Relaxed structures: GaAs/Al0.375Ga0.625As0.6875Sb0.3125 on GaAs(001)

Each layer is strained to the substrate's lattice, and an alloy is one quasirandom cell.

Bulk Al0.375Ga0.625As0.6875Sb0.3125, strained in its (001) plane (6 Al, 11 As, 10 Ga and 5 Sb atoms), relaxed in r2SCAN+rVV10:
32
Lattice="7.9917 0 0 0 7.9917 0 0 0 11.8911" pbc="T T T"
Ga 4.002 3.993 0.562
Ga 0.005 4.129 0.624
Al 7.887 7.868 0.729
Ga 4.071 7.989 0.66
Sb 2.008 4.029 2.216
Sb 5.993 4.014 2.21
As 5.981 7.941 2.232
Sb 1.999 7.962 2.234
Al 6.094 1.889 3.71
Al 1.873 2.005 3.821
Ga 5.977 6.053 3.81
Ga 2.021 5.993 3.899
Sb 4.014 1.996 5.276
As 7.95 1.984 5.308
As 4.018 6.02 5.288
As 7.975 6.005 5.275
Al 7.977 4.01 6.721
Al 7.99 7.977 6.738
Ga 4.012 4.104 6.774
Al 4 7.896 6.81
As 1.999 4.029 8.176
As 5.997 4.033 8.177
As 1.993 7.96 8.176
As 6.002 7.96 8.18
Ga 5.927 2.004 9.541
Ga 2.085 1.988 9.56
Ga 5.997 5.994 9.637
Ga 1.996 6.008 9.652
As 7.978 6.029 11.049
As 4.02 1.976 11.055
Sb 7.988 1.987 11.088
As 4.011 6.013 11.072

A superlattice of the two layers (9 Al, 39 As, 39 Ga and 9 Sb atoms), relaxed in r2SCAN:
96
Lattice="7.9917 0 0 0 7.9917 0 0 0 34.7887" pbc="T T T"
Ga 7.963 4.009 0.667
Ga 7.989 7.973 0.699
Ga 4.024 4.069 0.762
Ga 3.999 7.928 0.8
As 1.976 4.009 2.101
As 1.974 7.974 2.146
As 6.018 4.013 2.153
As 6.019 7.974 2.156
Ga 1.992 2.005 3.523
Ga 6.002 1.998 3.54
Ga 1.973 5.982 3.55
Ga 6.018 5.994 3.575
As 3.993 2 4.934
As 3.99 5.99 4.941
As 0.005 2.001 4.951
As 0.006 5.991 4.987
Ga 3.993 0.001 6.348
Ga 0.003 0.007 6.369
Ga 0.002 3.989 6.372
Ga 3.995 3.994 6.352
As 2.003 0.003 7.767
As 5.989 0.003 7.766
As 2.003 3.994 7.766
As 5.99 3.994 7.765
Ga 1.999 2 9.171
Ga 5.993 2.001 9.174
Ga 2 5.994 9.169
Ga 5.993 5.992 9.173
As 0.003 2.003 10.58
As 3.993 2.005 10.575
As 0.004 5.991 10.58
As 3.993 5.992 10.581
Ga 0.001 0.001 11.981
Ga 3.995 0.008 11.973
Ga 0.009 3.997 11.999
Ga 3.985 3.993 11.992
As 2.003 0.01 13.382
As 5.988 0.006 13.375
As 2.003 3.994 13.429
As 5.987 3.994 13.383
Ga 1.998 1.977 14.831
Ga 5.993 1.999 14.789
Ga 2.014 6.023 14.805
Ga 5.977 5.997 14.77
As 4.016 1.973 16.228
As 7.971 1.985 16.221
As 4.014 6.02 16.225
As 7.972 6.03 16.159
Ga 7.989 4.041 17.54
Ga 4 3.996 17.589
Al 7.891 7.969 17.634
Ga 4.079 0.001 17.697
Sb 1.974 4.011 19.177
Sb 6.019 4.001 19.178
Sb 1.97 7.977 19.195
As 6.021 7.958 19.195
Al 6.101 1.888 20.681
Al 1.865 2.002 20.792
Ga 1.993 5.991 20.834
Ga 6.003 6.056 20.751
Sb 4.012 1.995 22.223
As 4.015 6.02 22.199
As 7.975 6.005 22.235
As 7.949 1.984 22.274
Al 7.976 4.012 23.668
Ga 4.01 4.111 23.701
Al 3.998 7.887 23.734
Al 7.99 7.975 23.686
As 2.002 4.029 25.103
As 5.991 4.034 25.105
As 1.997 7.957 25.103
As 5.997 7.956 25.107
Ga 2.083 1.986 26.481
Ga 5.926 2.002 26.459
Ga 1.998 6.006 26.57
Ga 5.994 5.993 26.558
As 4.019 1.974 27.967
Sb 7.987 1.99 28.007
As 4.009 6.01 27.985
As 7.979 6.027 27.958
Ga 4.002 3.989 29.357
Ga 0.007 4.136 29.429
Al 7.888 7.862 29.524
Ga 4.067 7.988 29.452
Sb 2.015 4.031 31.013
Sb 5.989 4.013 31.004
As 5.977 7.931 31.011
Sb 2.001 7.953 31.024
Al 6.096 1.875 32.477
Al 1.872 1.997 32.597
Ga 5.964 6.056 32.598
Ga 2.043 5.992 32.697
Sb 4.018 1.986 34.035
As 7.976 6.008 34.027
As 7.946 1.975 34.06
As 4.027 6.016 34.104
